Relaxed structures: Pm-3m LaMg(100) on Fm-3m TaN(100)

5 cells of LaMg(100) on 8 of TaN(100), with [02-1] along [001]; the film is strained by −1.0% and −1.0% in the plane and +1.4% along its normal. The learned potential PET-MAD placed the film on the substrate, for up to three pairs of terminations. DFT then relaxed up to 6 Å on each side of the interface, with the rest of the substrate held and the rest of the film rigid, and the same atoms of each slab alone.

The interface (15 La, 15 Mg, 48 N and 48 Ta atoms), relaxed in r2SCAN+rVV10:
126
Lattice="6.2063 6.2063 0 -6.2063 6.2063 0 0 0 35.84" pbc="T T F"
N -0.277 3.003 6.55
N 2.826 3.003 6.55
N -3.381 6.106 6.55
N -0.277 6.106 6.55
N 2.826 6.106 6.55
N 5.929 6.106 6.55
N -0.277 9.209 6.55
N 2.826 9.209 6.55
Ta 1.272 1.448 6.911
Ta -1.831 4.551 6.911
Ta 1.272 4.551 6.911
Ta 4.376 4.551 6.911
Ta -1.831 7.654 6.911
Ta 1.272 7.654 6.911
Ta 4.376 7.654 6.911
Ta 1.272 10.757 6.911
Ta -0.238 3.025 8.836
Ta 2.865 3.025 8.836
Ta -3.341 6.128 8.836
Ta -0.238 6.128 8.836
Ta 2.865 6.128 8.836
Ta 5.969 6.128 8.836
Ta -0.238 9.231 8.836
Ta 2.865 9.231 8.836
N 1.314 1.476 9.087
N -1.789 4.58 9.087
N 1.314 4.58 9.087
N 4.418 4.579 9.087
N -1.789 7.683 9.087
N 1.314 7.683 9.087
N 4.418 7.683 9.087
N 1.314 10.786 9.087
N -0.301 3.011 11.091
N 2.802 3.011 11.091
N -3.404 6.114 11.091
N -0.301 6.114 11.091
N 2.802 6.114 11.091
N 5.905 6.114 11.091
N -0.301 9.217 11.091
N 2.802 9.217 11.091
Ta 1.259 1.462 11.302
Ta -1.844 4.565 11.302
Ta 1.259 4.565 11.302
Ta 4.362 4.565 11.302
Ta -1.844 7.668 11.302
Ta 1.259 7.668 11.302
Ta 4.362 7.668 11.302
Ta 1.259 10.771 11.302
Ta -0.02 2.975 13.278
Ta 3.054 3.125 13.258
Ta -3.116 6.07 13.28
Ta 3.061 6.088 13.29
Ta -0.031 6.18 13.291
Ta -0.002 9.155 13.275
Ta 3.07 9.297 13.267
Ta -0.01 12.382 13.28
N -4.635 7.682 13.523
N -1.657 7.706 13.495
N 4.571 7.683 13.492
N -1.53 10.786 13.509
N 1.467 10.783 13.547
N -1.548 4.567 13.586
N 1.446 4.596 13.559
N 1.559 7.67 13.599
N -0.053 2.95 15.528
N 2.904 3.131 15.46
N 3.062 6.058 15.539
N 2.99 9.254 15.525
N -3.143 6.095 15.574
N -0.163 6.202 15.561
N 6.095 6.154 15.584
N -0.054 9.164 15.57
Ta -4.64 7.696 15.711
Ta 4.48 7.738 15.679
Ta -1.76 7.773 15.699
Ta -1.647 10.648 15.671
Ta -1.613 4.507 15.788
Ta 1.37 4.622 15.801
Ta 1.513 7.657 15.81
Ta 1.476 10.77 15.766
Ta 2.884 6.186 17.742
N 4.603 7.648 17.735
Ta -3.178 9.178 17.697
Ta -0.088 3.182 17.767
N 4.569 4.608 17.804
Ta -3.296 5.961 17.803
Ta 0.002 6.074 17.838
N -1.618 7.643 17.778
Ta 2.926 9.328 17.836
Ta 0.09 9.355 17.769
Ta 0.095 12.196 17.761
N 1.429 1.485 17.89
N 1.557 4.54 18.023
N -1.66 4.604 18.068
N 1.435 7.74 18.136
N 1.489 10.752 18.65
Mg 4.6 7.551 19.834
Mg -1.86 7.529 19.908
Mg -1.514 10.59 19.905
Mg 1.247 1.787 20.085
Mg 1.698 4.688 20.13
La -1.474 4.411 20.745
La 1.292 7.882 20.775
La -4.627 4.959 21.081
La -2.961 9.23 22.399
La 3.928 5.982 22.496
Mg 0.912 5.159 23.2
Mg 0.481 1.523 23.416
Mg -1.851 6.375 23.588
Mg 3.186 9.064 23.607
Mg -0.162 9.944 23.685
La -0.556 3.915 25.756
La -4.28 5.156 25.756
La 4.409 6.397 25.756
La 0.685 7.638 25.756
La -3.039 8.88 25.756
Mg 0.688 1.429 27.756
Mg 1.929 5.153 27.756
Mg -1.795 6.394 27.756
Mg 3.17 8.877 27.756
Mg -0.554 10.118 27.756
La -0.554 3.909 29.634
La -4.278 5.15 29.634
La 4.41 6.391 29.634
La 0.687 7.633 29.634
La -3.037 8.874 29.634

The strained slab of Pm-3m LaMg(100) alone (15 La and 15 Mg atoms), relaxed in r2SCAN+rVV10:
30
Lattice="6.2063 6.2063 0 -6.2063 6.2063 0 0 0 23.04" pbc="T T F"
Mg 0.169 1.512 6.489
Mg 1.41 5.236 6.489
Mg -2.314 6.477 6.489
Mg 2.651 8.96 6.489
Mg -1.073 10.201 6.489
La 2.651 2.753 8.575
La -1.073 3.994 8.575
La -4.797 5.236 8.575
La 3.892 6.477 8.575
La 0.168 7.718 8.575
Mg 0.168 1.512 10.606
Mg 1.409 5.236 10.606
Mg -2.315 6.477 10.606
Mg 2.65 8.96 10.606
Mg -1.073 10.201 10.606
La 2.65 2.753 12.585
La -1.074 3.995 12.585
La -4.798 5.236 12.585
La 3.891 6.477 12.585
La 0.167 7.718 12.585
Mg 0.17 1.51 14.586
Mg 1.411 5.233 14.586
Mg -2.313 6.474 14.586
Mg 2.652 8.957 14.586
Mg -1.071 10.198 14.586
La 2.651 2.748 16.464
La -1.072 3.989 16.464
La -4.796 5.23 16.464
La 3.893 6.471 16.464
La 0.169 7.713 16.464

The interface (15 La, 15 Mg, 48 N and 48 Ta atoms), relaxed in r2SCAN+rVV10:
126
Lattice="6.2063 6.2063 0 -6.2063 6.2063 0 0 0 38.4" pbc="T T F"
N -0.277 3.003 7.147
N 2.826 3.003 7.147
N -3.381 6.106 7.147
N -0.277 6.106 7.147
N 2.826 6.106 7.147
N 5.929 6.106 7.147
N -0.277 9.209 7.147
N 2.826 9.209 7.147
Ta 1.272 1.448 7.509
Ta -1.831 4.551 7.509
Ta 1.272 4.551 7.509
Ta 4.376 4.551 7.509
Ta -1.831 7.654 7.509
Ta 1.272 7.654 7.509
Ta 4.376 7.654 7.509
Ta 1.272 10.757 7.509
Ta -0.238 3.025 9.434
Ta 2.865 3.025 9.434
Ta -3.341 6.128 9.434
Ta -0.238 6.128 9.434
Ta 2.865 6.128 9.434
Ta 5.969 6.128 9.434
Ta -0.238 9.231 9.434
Ta 2.865 9.231 9.434
N 1.314 1.476 9.685
N -1.789 4.58 9.685
N 1.314 4.58 9.685
N 4.418 4.579 9.685
N -1.789 7.683 9.685
N 1.314 7.683 9.685
N 4.418 7.683 9.685
N 1.314 10.786 9.685
N -0.301 3.011 11.689
N 2.802 3.011 11.689
N -3.404 6.114 11.689
N -0.301 6.114 11.689
N 2.802 6.114 11.689
N 5.905 6.114 11.689
N -0.301 9.217 11.689
N 2.802 9.217 11.689
Ta 1.259 1.462 11.9
Ta -1.844 4.565 11.9
Ta 1.259 4.565 11.9
Ta 4.362 4.565 11.9
Ta -1.844 7.668 11.9
Ta 1.259 7.668 11.9
Ta 4.362 7.668 11.9
Ta 1.259 10.771 11.9
Ta -0.002 2.958 13.864
Ta -3.11 6.086 13.872
Ta 3.076 6.081 13.88
Ta 0.012 6.216 13.859
Ta 0.004 9.199 13.862
Ta -3.117 9.277 13.875
Ta 3.085 9.286 13.874
Ta -0.007 12.404 13.865
N -1.516 4.587 14.077
N 1.478 4.574 14.135
N -1.605 7.693 14.141
N 4.578 7.678 14.141
N -1.541 10.788 14.139
N 1.485 10.803 14.149
N -4.629 7.677 14.188
N 1.569 7.699 14.197
N -0.089 2.937 16.092
N -3.165 6.095 16.118
N -0.058 6.18 16.107
N 6.101 6.209 16.139
N 2.993 9.312 16.109
N 3.06 3.078 16.188
Ta -1.557 4.568 16.238
N 3.017 6.054 16.169
N -0.086 9.194 16.172
Ta -1.548 10.796 16.347
Ta 1.388 4.571 16.355
Ta -4.707 7.681 16.397
Ta -1.664 7.674 16.367
Ta 1.506 7.684 16.401
Ta 4.525 7.683 16.367
Ta 1.371 10.8 16.368
Ta 0.024 3.14 18.271
Ta -3.234 6.121 18.281
Ta -0.073 6.157 18.289
Ta 3.147 9.122 18.279
Ta 2.905 2.978 18.382
N -1.631 4.591 18.407
Ta -6.095 6.129 18.365
Ta 3.072 6.298 18.382
Ta 0.04 9.101 18.382
N -1.596 10.769 18.47
N -1.47 1.496 18.613
N 1.529 4.667 18.629
N -1.65 7.676 18.606
N 1.563 10.698 18.608
N 1.456 1.497 18.82
N 1.526 7.665 18.84
La -0.558 1.74 20.99
La 1.328 5.539 21.047
La -2.228 7.35 21.028
La 1.933 10.011 21.003
La -1.539 10.789 21.026
Mg -1.42 4.522 23.114
Mg 2.165 3.166 23.278
Mg -5.14 5.974 23.331
Mg 3.382 7.199 23.316
Mg -0.037 8.304 23.321
La 0.995 5.784 25.25
La -2.616 7.032 25.227
La -1.483 10.801 25.196
La -0.253 2.139 25.293
La 2.311 9.63 25.276
Mg 2.274 3.355 27.207
Mg -1.45 4.596 27.207
Mg -5.174 5.838 27.207
Mg 3.515 7.079 27.207
Mg -0.209 8.32 27.207
La -0.21 2.112 29.221
La 1.031 5.836 29.221
La -2.692 7.077 29.221
La 2.273 9.56 29.221
La -1.451 10.801 29.221
Mg 2.274 3.349 31.233
Mg -1.45 4.59 31.233
Mg -5.174 5.831 31.233
Mg 3.515 7.073 31.233
Mg -0.208 8.314 31.233

The strained slab of Pm-3m LaMg(100) alone (15 La and 15 Mg atoms), relaxed in r2SCAN+rVV10:
30
Lattice="6.2063 6.2063 0 -6.2063 6.2063 0 0 0 23.04" pbc="T T F"
La -0.511 2.192 6.647
La 4.454 4.675 6.647
La 0.73 5.916 6.647
La -2.993 7.157 6.647
La 1.972 9.64 6.647
Mg 1.972 3.433 8.51
Mg -1.752 4.674 8.51
Mg -5.476 5.915 8.51
Mg 3.213 7.157 8.51
Mg -0.511 8.398 8.51
La -0.51 2.192 10.439
La 4.455 4.674 10.439
La 0.731 5.915 10.439
La -2.992 7.157 10.439
La 1.973 9.639 10.439
Mg 1.973 3.434 12.44
Mg -1.751 4.675 12.44
Mg -5.475 5.917 12.44
Mg 3.214 7.158 12.44
Mg -0.51 8.399 12.44
La -0.511 2.191 14.455
La 4.454 4.673 14.455
La 0.73 5.915 14.455
La -2.994 7.156 14.455
La 1.971 9.639 14.455
Mg 1.973 3.428 16.467
Mg -1.751 4.669 16.467
Mg -5.475 5.91 16.467
Mg 3.214 7.152 16.467
Mg -0.51 8.393 16.467
